Relaxed structures from a DFT study of these cases:
- a 2-atom Ir cluster on α-cristobalite SiO2(101) with 4.9 Cl per nm²
- a single Ir adatom on α-cristobalite SiO2(101) with 4.9 Cl per nm²
- a 3-atom Ir cluster on α-cristobalite SiO2(101) with 4.9 Cl per nm²
- a 4-atom Ir cluster on α-cristobalite SiO2(101) with 4.9 Cl per nm²
- a 5-atom Ir cluster on α-cristobalite SiO2(101) with 4.9 Cl per nm²
- a 6-atom Ir cluster on α-cristobalite SiO2(101) with 4.9 Cl per nm²

They can include metastable forms and reference structures, such as a clean host or a free molecule. Learned potentials proposed many of the starting structures, and made any amorphous part.

A slab (Cl8H8Ir3O56Si32, net moment 3 μB), relaxed in r2SCAN+rVV10 with the first 40 atoms held:
107
Lattice="12.8567 0 0 -2.0524 12.6918 0 0 0 27.2" pbc="T T F"
H 7.08 2.814 2
H 3.353 5.987 2
H -0.375 9.16 2
H 8.755 12.333 2
H 1.73 0.184 2.474
H 10.859 3.357 2.474
H 7.132 6.53 2.474
H 3.405 9.703 2.474
O 5.86 1.102 3.332
O 2.133 4.275 3.332
O 11.262 7.448 3.332
O 7.535 10.621 3.332
Si 6.589 2.542 3.355
Si 2.862 5.715 3.355
Si -0.866 8.888 3.355
Si 8.264 12.061 3.355
Si 2.254 0.294 3.843
O 9.267 0.518 3.774
Si 11.383 3.467 3.843
O 5.539 3.691 3.774
Si 7.656 6.64 3.843
O 1.812 6.864 3.774
Si 3.929 9.813 3.843
O 10.941 10.037 3.774
O 0 2.816 3.898
O 9.129 5.989 3.898
O 5.402 9.162 3.898
O 1.675 12.335 3.898
Si 5.232 0.017 4.345
O 2.383 1.84 4.29
Si 1.505 3.19 4.345
O 11.512 5.013 4.29
Si 10.634 6.363 4.345
O 7.785 8.186 4.29
Si 6.907 9.536 4.345
O 4.058 11.359 4.29
O 7.806 2.578 4.414
O 4.078 5.75 4.414
O 0.351 8.923 4.414
O 9.48 12.096 4.414
Si 9.103 1.717 4.849
Si 5.376 4.891 4.842
Si 1.65 8.065 4.844
Si 10.778 11.24 4.84
O 10.407 2.673 4.866
O 6.68 5.847 4.866
O 2.952 9.022 4.867
O -0.774 12.193 4.868
O 5.257 0.652 5.829
O 1.547 3.822 5.835
O 10.66 6.989 5.837
O 6.941 10.169 5.833
O 8.905 1.119 6.333
O 5.178 4.284 6.322
O 1.462 7.458 6.326
O 10.573 10.642 6.323
O 0.383 2.054 7.343
Si 1.07 3.517 7.346
Si 6.468 9.885 7.35
Si 4.812 0.378 7.354
O 9.472 5.253 7.382
Si 10.184 6.701 7.352
O 5.742 8.442 7.369
O 2.075 11.61 7.419
O 11.077 0.645 7.744
O -0.082 10.139 7.699
Si 9.58 1.253 7.8
O 3.746 1.502 7.808
O 7.33 3.771 7.773
Si 5.856 4.431 7.782
O 0.001 4.633 7.815
O 3.614 6.946 7.791
Si 2.133 7.591 7.792
O 9.127 7.825 7.821
Si -1.574 10.746 7.769
O 5.424 11.019 7.816
O 9.719 2.803 8.231
O 6.01 5.984 8.196
O 2.272 9.139 8.229
O -1.463 12.291 8.248
O 6.095 0.483 8.319
Si 12.556 0.939 8.29
Si 8.808 4.123 8.318
O 11.453 6.761 8.348
Si 5.1 7.306 8.311
O 7.743 9.929 8.34
Si 1.375 10.472 8.315
O 2.316 3.59 8.369
O 8.662 0.456 8.848
Si 3.6 2.733 8.846
O 4.915 3.663 8.836
Si -0.138 5.885 8.834
O 1.193 6.791 8.825
Si 9.015 9.088 8.837
O 10.403 9.892 8.807
Si 5.269 12.261 8.845
Cl -0.194 1.729 10.199
Cl 8.713 4.748 10.241
Cl 5.051 7.939 10.232
Cl 1.181 11.071 10.235
Cl 3.349 2.072 10.733
Cl -0.432 5.253 10.726
Cl 8.783 8.239 10.709
Cl 4.829 11.61 10.695
Ir 9.709 12.321 11.017
Ir 8.368 10.442 11.643
Ir 7.826 12.621 12.379

A slab (Cl8H8Ir3O56Si32, net moment 3 μB), relaxed in r2SCAN+rVV10 with the first 40 atoms held:
107
Lattice="12.8567 0 0 -2.0524 12.6918 0 0 0 27.2" pbc="T T F"
H 7.08 2.814 2
H 3.353 5.987 2
H -0.375 9.16 2
H 8.755 12.333 2
H 1.73 0.184 2.474
H 10.859 3.357 2.474
H 7.132 6.53 2.474
H 3.405 9.703 2.474
O 5.86 1.102 3.332
O 2.133 4.275 3.332
O 11.262 7.448 3.332
O 7.535 10.621 3.332
Si 6.589 2.542 3.355
Si 2.862 5.715 3.355
Si -0.866 8.888 3.355
Si 8.264 12.061 3.355
Si 2.254 0.294 3.843
O 9.267 0.518 3.774
Si 11.383 3.467 3.843
O 5.539 3.691 3.774
Si 7.656 6.64 3.843
O 1.812 6.864 3.774
Si 3.929 9.813 3.843
O 10.941 10.037 3.774
O 0 2.816 3.898
O 9.129 5.989 3.898
O 5.402 9.162 3.898
O 1.675 12.335 3.898
Si 5.232 0.017 4.345
O 2.383 1.84 4.29
Si 1.505 3.19 4.345
O 11.512 5.013 4.29
Si 10.634 6.363 4.345
O 7.785 8.186 4.29
Si 6.907 9.536 4.345
O 4.058 11.359 4.29
O 7.806 2.578 4.414
O 4.078 5.75 4.414
O 0.351 8.923 4.414
O 9.48 12.096 4.414
Si 9.104 1.721 4.837
Si 5.376 4.892 4.844
Si 1.649 8.064 4.844
Si 10.777 11.236 4.848
O 10.409 2.674 4.867
O 6.68 5.847 4.866
O 2.952 9.021 4.866
O -0.776 12.194 4.866
O 5.265 0.647 5.835
O 1.532 3.815 5.837
O 10.684 6.986 5.832
O 6.928 10.169 5.837
O 8.905 1.109 6.315
O 5.177 4.291 6.327
O 1.456 7.456 6.324
O 10.575 10.645 6.334
Si 4.754 0.385 7.342
Si 10.173 6.751 7.343
O 0.326 2.116 7.407
Si 1.045 3.564 7.353
O 9.43 5.319 7.406
O 5.714 8.471 7.392
Si 6.464 9.9 7.36
O 1.974 11.639 7.374
O 9.138 7.918 7.727
O 11.037 0.636 7.805
Si 9.564 1.302 7.774
O 3.718 1.541 7.777
O 7.321 3.79 7.791
Si 5.846 4.449 7.791
O -0.003 4.708 7.792
O 3.594 6.96 7.804
Si 2.119 7.618 7.789
O -0.138 10.128 7.789
Si -1.619 10.774 7.805
O 5.425 11.054 7.825
O 9.738 2.855 8.161
O 5.991 6.003 8.206
O 2.267 9.176 8.188
O -1.465 12.336 8.214
Si 12.531 0.955 8.31
Si 8.802 4.159 8.324
Si 5.079 7.325 8.328
Si 1.343 10.489 8.311
O 5.997 0.436 8.374
O 2.297 3.633 8.37
O 11.425 6.809 8.362
O 7.713 9.962 8.368
O 8.585 0.581 8.827
Si 3.576 2.762 8.831
O 4.9 3.677 8.841
Si -0.158 5.941 8.834
O 1.168 6.856 8.841
Si 8.983 9.088 8.846
Si 5.256 12.307 8.819
O 10.315 9.994 8.856
Cl 1.284 11.105 10.236
Cl 12.523 1.69 10.253
Cl 8.732 4.691 10.268
Cl 5.012 7.95 10.25
Cl 8.722 8.241 10.643
Cl 3.294 2.071 10.704
Cl -0.439 5.266 10.712
Cl 4.916 11.68 10.754
Ir 10.946 0.081 11.121
Ir 7.106 11.343 11.798
Ir 9.224 11.185 12.814

A slab (Cl8H8Ir3O56Si32, net moment 3 μB), relaxed in r2SCAN+rVV10 with the first 40 atoms held:
107
Lattice="12.8567 0 0 -2.0524 12.6918 0 0 0 27.2" pbc="T T F"
H 7.08 2.814 2
H 3.353 5.987 2
H -0.375 9.16 2
H 8.755 12.333 2
H 1.73 0.184 2.474
H 10.859 3.357 2.474
H 7.132 6.53 2.474
H 3.405 9.703 2.474
O 5.86 1.102 3.332
O 2.133 4.275 3.332
O 11.262 7.448 3.332
O 7.535 10.621 3.332
Si 6.589 2.542 3.355
Si 2.862 5.715 3.355
Si -0.866 8.888 3.355
Si 8.264 12.061 3.355
Si 2.254 0.294 3.843
O 9.267 0.518 3.774
Si 11.383 3.467 3.843
O 5.539 3.691 3.774
Si 7.656 6.64 3.843
O 1.812 6.864 3.774
Si 3.929 9.813 3.843
O 10.941 10.037 3.774
O 0 2.816 3.898
O 9.129 5.989 3.898
O 5.402 9.162 3.898
O 1.675 12.335 3.898
Si 5.232 0.017 4.345
O 2.383 1.84 4.29
Si 1.505 3.19 4.345
O 11.512 5.013 4.29
Si 10.634 6.363 4.345
O 7.785 8.186 4.29
Si 6.907 9.536 4.345
O 4.058 11.359 4.29
O 7.806 2.578 4.414
O 4.078 5.75 4.414
O 0.351 8.923 4.414
O 9.48 12.096 4.414
Si 9.104 1.718 4.848
Si 5.376 4.892 4.843
Si 1.649 8.064 4.843
Si 10.778 11.237 4.847
O 10.408 2.673 4.868
O 6.68 5.847 4.866
O 2.952 9.021 4.866
O -0.774 12.193 4.865
O 5.254 0.653 5.831
O 1.55 3.839 5.828
O 10.659 6.986 5.835
O 6.934 10.175 5.829
O 8.917 1.121 6.341
O 5.178 4.285 6.322
O 1.449 7.453 6.321
O 10.579 10.641 6.33
Si 4.749 0.376 7.335
O 0.337 2.093 7.304
Si 1.048 3.547 7.333
Si 6.455 9.874 7.339
O 9.45 5.285 7.407
Si 10.172 6.73 7.354
O 5.716 8.441 7.35
O 1.994 11.618 7.372
O 11.062 0.643 7.823
Si 9.588 1.286 7.806
O 3.709 1.515 7.792
O 7.319 3.782 7.794
Si 5.844 4.438 7.787
O -0.008 4.673 7.803
O 3.593 6.946 7.788
Si 2.117 7.601 7.786
O 9.132 7.878 7.789
O -0.137 10.125 7.795
Si -1.617 10.777 7.801
O 5.389 11.014 7.785
O 9.706 2.828 8.239
O 5.988 5.99 8.206
O 2.261 9.157 8.196
O -1.45 12.338 8.203
O 6.016 0.445 8.34
Si 12.568 0.975 8.286
Si 8.792 4.154 8.345
Si 5.077 7.313 8.308
O 7.698 9.941 8.349
Si 1.348 10.477 8.312
O 2.284 3.596 8.373
O 11.44 6.792 8.351
O 8.615 0.483 8.841
Si 3.573 2.744 8.839
O 4.892 3.665 8.829
Si -0.154 5.916 8.835
O 1.178 6.822 8.834
O 10.305 10 8.842
Si 5.225 12.254 8.79
Si 8.975 9.093 8.859
Cl -0.169 1.824 10.159
Cl 5.016 7.971 10.217
Cl 1.306 11.107 10.234
Cl 8.699 4.757 10.266
Cl 3.342 2.071 10.723
Cl -0.45 5.276 10.721
Cl 8.7 8.366 10.706
Cl 4.956 11.647 10.725
Ir 7.354 12.257 10.962
Ir 11.669 0.097 11.487
Ir 8.351 11.38 12.9

A slab (Cl8H8Ir3O56Si32, net moment 3 μB), relaxed in r2SCAN+rVV10 with the first 40 atoms held:
107
Lattice="12.8567 0 0 -2.0524 12.6918 0 0 0 27.2" pbc="T T F"
H 7.08 2.814 2
H 3.353 5.987 2
H -0.375 9.16 2
H 8.755 12.333 2
H 1.73 0.184 2.474
H 10.859 3.357 2.474
H 7.132 6.53 2.474
H 3.405 9.703 2.474
O 5.86 1.102 3.332
O 2.133 4.275 3.332
O 11.262 7.448 3.332
O 7.535 10.621 3.332
Si 6.589 2.542 3.355
Si 2.862 5.715 3.355
Si -0.866 8.888 3.355
Si 8.264 12.061 3.355
Si 2.254 0.294 3.843
O 9.267 0.518 3.774
Si 11.383 3.467 3.843
O 5.539 3.691 3.774
Si 7.656 6.64 3.843
O 1.812 6.864 3.774
Si 3.929 9.813 3.843
O 10.941 10.037 3.774
O 0 2.816 3.898
O 9.129 5.989 3.898
O 5.402 9.162 3.898
O 1.675 12.335 3.898
Si 5.232 0.017 4.345
O 2.383 1.84 4.29
Si 1.505 3.19 4.345
O 11.512 5.013 4.29
Si 10.634 6.363 4.345
O 7.785 8.186 4.29
Si 6.907 9.536 4.345
O 4.058 11.359 4.29
O 7.806 2.578 4.414
O 4.078 5.75 4.414
O 0.351 8.923 4.414
O 9.48 12.096 4.414
Si 9.103 1.719 4.842
Si 5.376 4.891 4.84
Si 1.65 8.067 4.846
Si 10.777 11.236 4.843
O 10.408 2.675 4.865
O 6.679 5.845 4.867
O 2.952 9.023 4.865
O -0.779 12.197 4.866
O 5.225 0.674 5.821
O 1.544 3.852 5.818
O 10.696 7.022 5.821
O 6.922 10.12 5.848
O 8.926 1.124 6.331
O 5.2 4.265 6.325
O 1.48 7.473 6.337
O 10.581 10.628 6.323
Si 1.131 3.587 7.347
Si 10.251 6.745 7.345
Si 4.846 0.379 7.361
O 0.524 2.103 7.447
O 9.572 5.284 7.362
Si 6.521 10.013 7.415
O 2.078 11.631 7.433
O 11.185 0.67 7.636
Si 9.693 1.282 7.738
O 7.434 3.822 7.71
Si 5.963 4.464 7.735
O 3.673 7.008 7.746
O 5.774 8.592 7.661
O -0.058 10.124 7.67
O 0.053 4.674 7.835
Si 2.181 7.624 7.789
O 9.187 7.856 7.821
Si -1.54 10.755 7.757
O 5.611 11.262 7.796
O 3.771 1.505 7.864
O 6.064 6.022 8.107
O 9.821 2.833 8.17
O -1.391 12.308 8.183
O 6.142 0.5 8.277
Si 12.635 0.95 8.283
O 2.454 3.734 8.277
Si 8.908 4.152 8.291
O 11.529 6.822 8.332
O 2.292 9.165 8.251
O 7.87 10.058 8.31
Si 1.379 10.487 8.319
Si 5.13 7.318 8.383
Si 3.665 2.814 8.777
O 5.07 3.634 8.84
Si -0.081 5.937 8.843
O 1.272 6.805 8.84
Si 9.062 9.117 8.83
O 10.44 9.959 8.846
O 8.869 0.475 8.878
Si 5.275 12.344 9.028
Cl 12.45 1.515 10.223
Cl 8.821 4.803 10.2
Cl 1.099 11.113 10.223
Cl 4.97 7.51 10.387
Cl 4.57 10.911 10.377
Ir 7.996 1.246 10.694
Cl -0.393 5.295 10.729
Cl 8.694 8.487 10.71
Ir 5.865 2.341 10.808
Cl 3.358 2.408 10.778
Ir 6.741 1.267 12.7

A slab (Cl8H8Ir3O56Si32, net moment 3 μB), relaxed in r2SCAN+rVV10 with the first 40 atoms held:
107
Lattice="12.8567 0 0 -2.0524 12.6918 0 0 0 27.2" pbc="T T F"
H 7.08 2.814 2
H 3.353 5.987 2
H -0.375 9.16 2
H 8.755 12.333 2
H 1.73 0.184 2.474
H 10.859 3.357 2.474
H 7.132 6.53 2.474
H 3.405 9.703 2.474
O 5.86 1.102 3.332
O 2.133 4.275 3.332
O 11.262 7.448 3.332
O 7.535 10.621 3.332
Si 6.589 2.542 3.355
Si 2.862 5.715 3.355
Si -0.866 8.888 3.355
Si 8.264 12.061 3.355
Si 2.254 0.294 3.843
O 9.267 0.518 3.774
Si 11.383 3.467 3.843
O 5.539 3.691 3.774
Si 7.656 6.64 3.843
O 1.812 6.864 3.774
Si 3.929 9.813 3.843
O 10.941 10.037 3.774
O 0 2.816 3.898
O 9.129 5.989 3.898
O 5.402 9.162 3.898
O 1.675 12.335 3.898
Si 5.232 0.017 4.345
O 2.383 1.84 4.29
Si 1.505 3.19 4.345
O 11.512 5.013 4.29
Si 10.634 6.363 4.345
O 7.785 8.186 4.29
Si 6.907 9.536 4.345
O 4.058 11.359 4.29
O 7.806 2.578 4.414
O 4.078 5.75 4.414
O 0.351 8.923 4.414
O 9.48 12.096 4.414
Si 5.366 4.882 4.821
Si 9.105 1.73 4.859
O 10.417 2.672 4.862
O 6.677 5.828 4.855
Si 1.66 8.063 4.86
O 2.949 9.035 4.86
Si 10.774 11.235 4.852
O -0.775 12.188 4.867
O 5.228 0.635 5.844
O 1.505 3.81 5.842
O 10.727 7.026 5.805
O 6.926 10.163 5.835
O 5.084 4.138 6.223
O 10.536 10.648 6.336
O 8.902 1.276 6.396
O 1.6 7.471 6.37
Si 4.661 0.488 7.347
O 9.322 5.414 7.285
Si 10.097 6.827 7.265
Si 6.361 10.037 7.339
Si 0.977 3.645 7.357
O 1.772 11.801 7.442
O 0.248 2.21 7.49
O 9.043 8.021 7.521
O 5.489 8.687 7.468
Si 5.747 4.504 7.638
O 5.891 6.109 7.633
O 3.704 1.737 7.721
O 7.216 3.849 7.72
O -0.049 4.847 7.711
O 5.43 11.312 7.661
Si 11.089 10.818 7.848
Si 9.453 1.527 7.903
Si 2.105 7.734 7.897
O -0.276 10.199 7.92
O 10.915 0.853 7.996
O 3.567 7.129 8.248
O 2.165 9.322 8.192
O -1.67 12.383 8.238
Si 8.616 4.404 8.332
Si 5.177 7.368 8.347
O 5.875 0.518 8.41
Si 12.446 1.077 8.431
O 9.567 3.08 8.372
O 2.209 3.756 8.397
O 11.284 6.883 8.359
O 7.574 10.015 8.405
Si 1.215 10.608 8.373
Si 3.531 2.927 8.807
O 4.8 3.93 8.808
Si -0.26 6.04 8.787
Si 8.818 9.04 8.763
Si 5.171 12.424 8.805
O 8.45 0.764 8.909
O 1.026 7.006 8.855
O 10.121 10.014 8.863
Cl 1.209 11.184 10.315
Cl 12.546 1.631 10.374
Ir 7.996 5.494 10.351
Ir 6.174 7.338 10.479
Cl -0.586 5.277 10.632
Cl 4.953 11.549 10.612
Cl 3.354 2.193 10.676
Ir 8.549 7.809 10.741
Cl 7.5 3.551 11.247
Cl 4.554 8.222 11.65
Cl 10.353 8.473 11.829

A slab (Cl8H8Ir3O56Si32, net moment 1 μB), relaxed in PBEsol with the first 40 atoms held:
107
Lattice="12.8567 0 0 -2.0524 12.6918 0 0 0 27.2" pbc="T T F"
H 7.08 2.814 2
H 3.353 5.987 2
H -0.375 9.16 2
H 8.755 12.333 2
H 1.73 0.184 2.474
H 10.859 3.357 2.474
H 7.132 6.53 2.474
H 3.405 9.703 2.474
O 5.86 1.102 3.332
O 2.133 4.275 3.332
O 11.262 7.448 3.332
O 7.535 10.621 3.332
Si 6.589 2.542 3.355
Si 2.862 5.715 3.355
Si -0.866 8.888 3.355
Si 8.264 12.061 3.355
Si 2.254 0.294 3.843
O 9.267 0.518 3.774
Si 11.383 3.467 3.843
O 5.539 3.691 3.774
Si 7.656 6.64 3.843
O 1.812 6.864 3.774
Si 3.929 9.813 3.843
O 10.941 10.037 3.774
O 0 2.816 3.898
O 9.129 5.989 3.898
O 5.402 9.162 3.898
O 1.675 12.335 3.898
Si 5.232 0.017 4.345
O 2.383 1.84 4.29
Si 1.505 3.19 4.345
O 11.512 5.013 4.29
Si 10.634 6.363 4.345
O 7.785 8.186 4.29
Si 6.907 9.536 4.345
O 4.058 11.359 4.29
O 7.806 2.578 4.414
O 4.078 5.75 4.414
O 0.351 8.923 4.414
O 9.48 12.096 4.414
Si 9.106 1.721 4.847
Si 10.784 11.239 4.845
O 10.412 2.678 4.883
Si 5.383 4.891 4.855
O 6.683 5.857 4.882
Si 1.654 8.065 4.858
O 2.957 9.029 4.881
O -0.768 12.198 4.878
O 5.312 0.686 5.824
O 10.62 7.041 5.831
O 6.926 10.203 5.824
O 1.461 3.649 5.914
O 5.226 4.285 6.349
O 10.627 10.585 6.312
O 8.915 1.135 6.353
O 1.515 7.446 6.351
Si 4.935 0.433 7.372
Si 10.257 6.798 7.4
O 5.817 8.48 7.449
Si 6.587 9.894 7.371
Si 1.114 3.478 7.507
O 9.56 5.339 7.457
O 0.146 10.197 7.506
O 2.338 11.619 7.498
O 11.217 0.626 7.571
Si 9.796 1.342 7.704
O 7.453 3.781 7.739
Si -1.372 10.748 7.683
Si 5.97 4.44 7.788
O 3.72 6.916 7.783
Si 2.24 7.586 7.8
O 3.853 1.516 7.863
O 0.437 2.092 7.945
O 0.11 4.691 7.9
O 5.568 11.055 7.921
O 9.207 7.858 8.028
O -1.32 12.279 8.149
O 9.904 2.885 8.151
O 6.136 5.997 8.212
O 2.449 9.139 8.22
O 6.263 0.592 8.312
Si 8.919 4.158 8.332
O 11.614 6.877 8.275
O 7.924 9.968 8.253
Si 1.536 10.468 8.286
O 2.495 3.692 8.354
Si 5.189 7.298 8.352
Si 12.537 0.777 8.601
O 10.778 9.746 8.744
Si 5.435 12.379 8.81
O 8.839 0.623 8.879
Si 3.718 2.781 8.882
O 5.081 3.659 8.887
Si -0.044 5.973 8.871
O 1.324 6.843 8.9
Si 9.222 9.241 8.936
Cl 1.245 10.995 10.224
Cl 8.777 4.642 10.295
Cl 5.119 7.882 10.295
Ir 7.698 12.174 10.519
Ir 11.91 0.622 10.743
Cl 3.463 2.122 10.771
Cl -0.464 5.48 10.782
Ir 9.393 10.738 10.818
Cl 5.23 12.003 10.848
Cl 9.224 8.375 10.991
Cl 0.205 2.273 11.633

A slab (Cl8H8Ir3O56Si32, net moment 3 μB), relaxed in rev-vdW-DF2 with the first 40 atoms held:
107
Lattice="12.8567 0 0 -2.0524 12.6918 0 0 0 27.2" pbc="T T F"
H 7.08 2.814 2
H 3.353 5.987 2
H -0.375 9.16 2
H 8.755 12.333 2
H 1.73 0.184 2.474
H 10.859 3.357 2.474
H 7.132 6.53 2.474
H 3.405 9.703 2.474
O 5.86 1.102 3.332
O 2.133 4.275 3.332
O 11.262 7.448 3.332
O 7.535 10.621 3.332
Si 6.589 2.542 3.355
Si 2.862 5.715 3.355
Si -0.866 8.888 3.355
Si 8.264 12.061 3.355
Si 2.254 0.294 3.843
O 9.267 0.518 3.774
Si 11.383 3.467 3.843
O 5.539 3.691 3.774
Si 7.656 6.64 3.843
O 1.812 6.864 3.774
Si 3.929 9.813 3.843
O 10.941 10.037 3.774
O 0 2.816 3.898
O 9.129 5.989 3.898
O 5.402 9.162 3.898
O 1.675 12.335 3.898
Si 5.232 0.017 4.345
O 2.383 1.84 4.29
Si 1.505 3.19 4.345
O 11.512 5.013 4.29
Si 10.634 6.363 4.345
O 7.785 8.186 4.29
Si 6.907 9.536 4.345
O 4.058 11.359 4.29
O 7.806 2.578 4.414
O 4.078 5.75 4.414
O 0.351 8.923 4.414
O 9.48 12.096 4.414
Si 9.105 1.714 4.866
O 10.415 2.674 4.894
Si 5.377 4.889 4.861
O 6.687 5.848 4.892
Si 1.65 8.06 4.861
O 2.959 9.022 4.892
Si 10.779 11.233 4.865
O -0.766 12.194 4.891
O 5.254 0.659 5.842
O 1.548 3.844 5.841
O 10.662 6.99 5.847
O 6.933 10.18 5.842
O 5.17 4.27 6.346
O 1.441 7.439 6.345
O 8.909 1.106 6.367
O 10.57 10.629 6.355
O 0.328 2.085 7.327
Si 4.735 0.382 7.353
Si 1.034 3.551 7.353
O 9.444 5.277 7.429
Si 10.161 6.735 7.372
O 5.71 8.434 7.374
Si 6.445 9.879 7.36
O 1.986 11.611 7.394
Si 9.594 1.269 7.837
O 3.676 1.52 7.806
O 7.325 3.736 7.82
Si 5.85 4.42 7.817
O -0.04 4.678 7.818
O 3.6 6.902 7.813
Si 2.124 7.582 7.816
O 9.101 7.883 7.795
O -0.132 10.081 7.821
Si -1.611 10.759 7.833
O 5.36 11.019 7.803
O 11.065 0.592 7.855
O 6.025 5.979 8.239
O 2.297 9.146 8.229
O -1.417 12.326 8.243
Si 12.573 0.959 8.327
O 9.744 2.818 8.272
Si 5.085 7.295 8.346
Si 1.355 10.46 8.35
O 6 0.47 8.379
O 2.267 3.619 8.413
Si 8.8 4.137 8.383
O 11.424 6.817 8.392
O 7.684 9.967 8.391
Si 5.206 12.256 8.829
O 8.61 0.485 8.896
Si 3.555 2.745 8.878
O 4.891 3.661 8.878
Si -0.172 5.917 8.874
O 1.177 6.817 8.883
Si 8.959 9.089 8.894
O 10.303 9.994 8.892
Cl -0.183 1.815 10.213
Cl 8.694 4.727 10.318
Cl 5.01 7.946 10.27
Cl 1.301 11.081 10.285
Cl 8.678 8.346 10.745
Cl 3.32 2.059 10.769
Cl -0.474 5.268 10.768
Cl 4.928 11.652 10.778
Ir 7.316 12.28 11.045
Ir 11.652 0.122 11.573
Ir 8.315 11.412 13.008

A slab (Cl8H8Ir4O56Si32), relaxed in r2SCAN+rVV10 with the first 40 atoms held:
108
Lattice="12.8567 0 0 -2.0524 12.6918 0 0 0 27.2" pbc="T T F"
H 7.08 2.814 2
H 3.353 5.987 2
H -0.375 9.16 2
H 8.755 12.333 2
H 1.73 0.184 2.474
H 10.859 3.357 2.474
H 7.132 6.53 2.474
H 3.405 9.703 2.474
O 5.86 1.102 3.332
O 2.133 4.275 3.332
O 11.262 7.448 3.332
O 7.535 10.621 3.332
Si 6.589 2.542 3.355
Si 2.862 5.715 3.355
Si -0.866 8.888 3.355
Si 8.264 12.061 3.355
Si 2.254 0.294 3.843
O 9.267 0.518 3.774
Si 11.383 3.467 3.843
O 5.539 3.691 3.774
Si 7.656 6.64 3.843
O 1.812 6.864 3.774
Si 3.929 9.813 3.843
O 10.941 10.037 3.774
O 0 2.816 3.898
O 9.129 5.989 3.898
O 5.402 9.162 3.898
O 1.675 12.335 3.898
Si 5.232 0.017 4.345
O 2.383 1.84 4.29
Si 1.505 3.19 4.345
O 11.512 5.013 4.29
Si 10.634 6.363 4.345
O 7.785 8.186 4.29
Si 6.907 9.536 4.345
O 4.058 11.359 4.29
O 7.806 2.578 4.414
O 4.078 5.75 4.414
O 0.351 8.923 4.414
O 9.48 12.096 4.414
Si 9.104 1.718 4.843
Si 5.376 4.891 4.846
Si 1.648 8.065 4.838
Si 10.778 11.238 4.845
O 10.406 2.676 4.865
O 6.679 5.849 4.864
O 2.953 9.017 4.867
O -0.775 12.193 4.864
O 5.287 0.633 5.833
O 1.512 3.828 5.836
O 10.665 7.003 5.829
O 6.935 10.165 5.835
O 8.917 1.11 6.324
O 5.184 4.304 6.333
O 1.445 7.453 6.318
O 10.585 10.641 6.33
Si 4.781 0.389 7.345
Si 10.166 6.728 7.335
O 0.337 2.097 7.377
Si 1.068 3.535 7.362
O 9.459 5.281 7.369
O 5.741 8.458 7.402
Si 6.455 9.908 7.351
O 2.003 11.639 7.405
O 3.738 1.548 7.724
O 11.06 0.61 7.802
Si 9.584 1.266 7.789
O 7.335 3.788 7.783
Si 5.851 4.426 7.804
O 3.6 6.956 7.764
Si 2.129 7.622 7.77
O 9.123 7.869 7.788
O -0.122 10.131 7.784
Si -1.6 10.785 7.795
O 5.405 11.047 7.798
O 0.012 4.662 7.864
O 9.733 2.822 8.189
O 6.004 5.988 8.221
O 2.284 9.172 8.172
O -1.463 12.334 8.227
Si 12.544 0.972 8.33
O 2.332 3.61 8.349
Si 8.817 4.14 8.309
O 11.432 6.791 8.34
Si 5.081 7.293 8.294
Si 1.36 10.487 8.323
O 6.035 0.458 8.361
O 7.716 9.978 8.356
O 8.633 0.501 8.837
Si 3.595 2.728 8.835
O 4.929 3.629 8.839
Si -0.142 5.948 8.815
O 1.175 6.867 8.832
Si 8.981 9.098 8.832
O 10.316 9.996 8.838
Si 5.253 12.281 8.839
Cl 12.479 1.64 10.236
Cl 8.765 4.765 10.231
Cl 4.945 8.036 10.232
Cl 1.285 11.03 10.262
Cl 3.329 1.919 10.642
Cl 8.672 8.421 10.704
Cl 4.974 11.61 10.717
Cl -0.492 5.486 10.794
Ir 4.067 6.193 11.424
Ir 1.865 5.46 11.545
Ir 4.615 4.701 13.08
Ir 2.439 4.02 13.228
